Relaxed surfaces of Zr7N8 (P-1)

Miller indices refer to the conventional cell with roughly a = 5.5 Å, b = 5.6 Å, c = 6.4 Å, alpha = 90.0°, beta = 106.9°, gamma = 99.8°. A slab's termination, or an adsorbate's site, needn't be the most stable one. Unless it was free, the lattice is the bulk crystal's, which may come from another functional.

A (120) slab (40 N and 35 Zr atoms), relaxed in PBEsol:
75
Lattice="6.4139 0 0 3.1905 12.8001 0 0 0 24.2314" pbc="T T F"
N 1.625 1.592 7.409
N 4.788 1.579 7.6
N 1.575 4.759 7.583
N 4.829 4.751 7.585
Zr 6.409 6.469 7.589
N 4.697 7.835 7.649
N 8.112 7.832 7.644
N 4.682 11.289 7.622
Zr 6.418 3.178 7.73
Zr 3.198 6.308 7.716
Zr 3.198 9.616 7.657
N 8.133 11.28 7.66
Zr 6.386 12.737 7.704
Zr 0.035 0.064 7.753
Zr 3.163 3.092 7.751
N 6.412 6.387 9.655
N 3.251 3.218 9.831
N 6.352 3.225 9.808
N 3.183 6.374 9.837
N 3.208 9.556 9.782
Zr 4.843 11.144 9.798
Zr 7.977 11.077 9.842
N 6.451 12.696 9.808
N 9.556 12.717 9.847
Zr 4.791 1.557 9.889
Zr 1.58 4.742 9.922
Zr 4.846 8.012 9.888
Zr 7.971 7.976 9.884
Zr 4.82 4.853 9.96
N 6.397 9.558 9.967
Zr 6.429 3.172 12.015
N 4.826 1.536 12.145
Zr 3.17 3.055 12.092
N 1.647 4.7 12.131
N 4.756 4.691 12.12
Zr 3.196 6.358 12.116
N 4.746 8.017 12.1
N 8.051 8.025 12.112
Zr 3.223 9.661 12.14
N 4.8 11.178 12.057
N 7.98 11.18 12.087
Zr 6.348 12.731 12.104
Zr 3.235 12.785 12.128
N 1.592 1.538 12.175
Zr 6.377 9.544 12.216
N 6.409 3.158 14.265
Zr 1.547 4.705 14.344
Zr 4.835 4.74 14.347
Zr 7.986 7.863 14.271
Zr 4.813 7.974 14.309
Zr 8.015 11.16 14.343
N 3.25 -0.001 14.385
N 6.355 0.02 14.424
Zr 1.549 1.573 14.434
Zr 4.829 1.639 14.39
N 3.184 3.16 14.45
N 3.209 6.342 14.394
N 3.141 9.498 14.401
N 6.454 9.491 14.423
N 6.394 6.33 14.577
Zr 3.194 6.408 16.515
Zr 6.388 9.538 16.502
Zr 3.23 9.624 16.481
Zr 6.358 12.653 16.478
Zr 3.197 12.779 16.527
N 1.711 1.428 16.609
N 4.673 1.436 16.571
Zr 3.194 3.101 16.575
N 1.695 4.881 16.582
N 4.694 4.884 16.588
Zr 6.397 6.247 16.642
N 4.817 7.958 16.649
N 7.978 7.965 16.647
N 8.018 11.137 16.632
N 4.767 11.124 16.823

A (1-12) slab (40 N and 35 Zr atoms), relaxed in PBEsol:
75
Lattice="7.1471 0 0 -1.4163 11.4765 0 0 0 24.2575" pbc="T T F"
N 1.399 10.05 7.424
N 4.119 1.376 7.645
N 1.619 2.956 7.623
N 5.692 4.487 7.642
N 2.857 5.785 7.609
Zr 4.969 6.497 7.635
N -0.003 7.173 7.603
N 4.264 8.639 7.611
Zr 2.057 0.704 7.7
Zr 3.69 3.494 7.683
Zr 0.688 4.985 7.691
Zr 3.548 10.814 7.726
N 5.728 11.321 7.701
Zr 2.107 7.97 7.756
Zr -0.689 9.32 7.771
N 4.972 6.484 9.711
N 2.101 0.798 9.79
Zr 1.324 2.903 9.811
N 3.566 3.575 9.821
N 0.701 5.051 9.827
N 2.132 7.814 9.84
N 3.622 10.789 9.799
Zr 0.025 0.066 9.885
Zr 4.286 1.432 9.861
Zr 5.728 4.291 9.92
Zr 2.883 5.711 9.945
Zr -0.026 7.173 9.946
Zr 4.203 8.623 9.931
N -0.805 9.298 9.856
N 6.416 2.15 9.975
N 1.422 2.875 12.04
Zr 3.497 10.808 12.028
Zr 2.118 0.724 12.129
N 4.263 1.472 12.143
N 5.693 4.222 12.134
Zr 0.619 5.006 12.117
N 2.769 5.703 12.115
N 0.05 7.221 12.143
Zr 2.201 7.918 12.14
N 4.273 8.702 12.123
Zr -0.73 9.323 12.095
N 5.704 11.452 12.114
Zr 6.47 2.116 12.229
Zr 3.55 3.601 12.163
N 1.398 10.049 12.217
Zr 5.764 4.301 14.326
Zr 2.846 5.751 14.312
Zr -0.063 7.213 14.313
Zr 4.239 8.632 14.338
N 3.55 10.774 14.283
Zr 7.097 0.016 14.397
Zr 4.211 1.381 14.373
N 3.625 3.626 14.401
N 0.687 5.11 14.418
N 2.119 7.873 14.431
N -0.747 9.349 14.437
Zr 1.495 10.021 14.447
N 2.135 0.649 14.468
N 6.344 2.135 14.459
N 4.995 6.44 14.547
Zr 6.419 2.11 16.532
Zr 3.509 3.604 16.487
Zr 0.713 4.954 16.502
N 0.116 0.072 16.613
Zr 2.179 0.743 16.557
N 4.238 1.603 16.557
N 5.703 4.285 16.646
Zr 4.998 6.427 16.623
N -0.037 7.139 16.648
Zr 2.132 7.939 16.567
N 4.275 8.437 16.615
Zr -0.87 9.43 16.575
N 1.2 9.968 16.634
N 2.823 5.751 16.654
N 1.42 2.874 16.833

A (1-11) slab (32 N and 28 Zr atoms), relaxed in PBEsol:
60
Lattice="7.1471 0 0 2.1441 8.2105 0 0 0 27.2158" pbc="T T F"
N 4.094 1.739 7.611
Zr 2.194 1.006 7.831
N 7.18 0.489 7.979
N 4.967 7.333 8.126
Zr 7.223 8.172 8.176
N 7.844 6.094 8.656
Zr 2.85 6.734 8.676
Zr 5.698 5.477 9.029
N 3.558 4.715 9.091
Zr 1.373 4.121 9.302
Zr 4.257 2.679 9.466
N 6.428 3.391 9.488
N 2.108 2.023 9.696
Zr 7.189 1.339 9.998
N 5.095 0.581 10.164
N 2.767 7.365 10.652
Zr 7.77 6.728 10.922
N 5.686 5.946 11.062
N 1.398 4.601 11.304
Zr 3.544 5.334 11.345
Zr 6.423 3.923 11.74
N 4.248 3.271 11.789
Zr 2.136 2.549 12.078
N 7.116 1.858 12.213
Zr 4.909 1.215 12.317
N 2.833 0.526 12.713
Zr 2.827 8.006 12.773
N 7.83 7.435 13.017
Zr 5.762 6.665 13.177
N 3.61 5.989 13.411
N 6.33 4.536 13.805
Zr 4.178 3.86 14.038
N 2.11 3.091 14.199
Zr 7.113 2.52 14.442
N 4.964 1.789 14.502
Zr 2.887 1.1 14.899
N 0.68 0.457 15.002
Zr 7.804 7.976 15.138
N 5.692 7.254 15.427
Zr 3.517 6.602 15.475
Zr 6.396 5.191 15.871
N 8.542 5.925 15.912
N 4.254 4.579 16.154
Zr 2.17 3.798 16.293
N 7.173 3.16 16.564
N 2.701 1.734 17.052
Zr 0.608 0.976 17.218
N 5.688 0.292 17.52
N 3.513 7.135 17.728
Zr 5.684 7.847 17.75
Zr 8.568 6.405 17.914
N 6.382 5.811 18.125
Zr 4.242 5.049 18.187
Zr 7.09 3.791 18.54
N 2.097 4.431 18.559
Zr 2.717 2.354 19.04
N 4.973 3.192 19.089
N 0.616 1.826 19.237
Zr 5.602 1.309 19.385
N 3.703 0.576 19.605
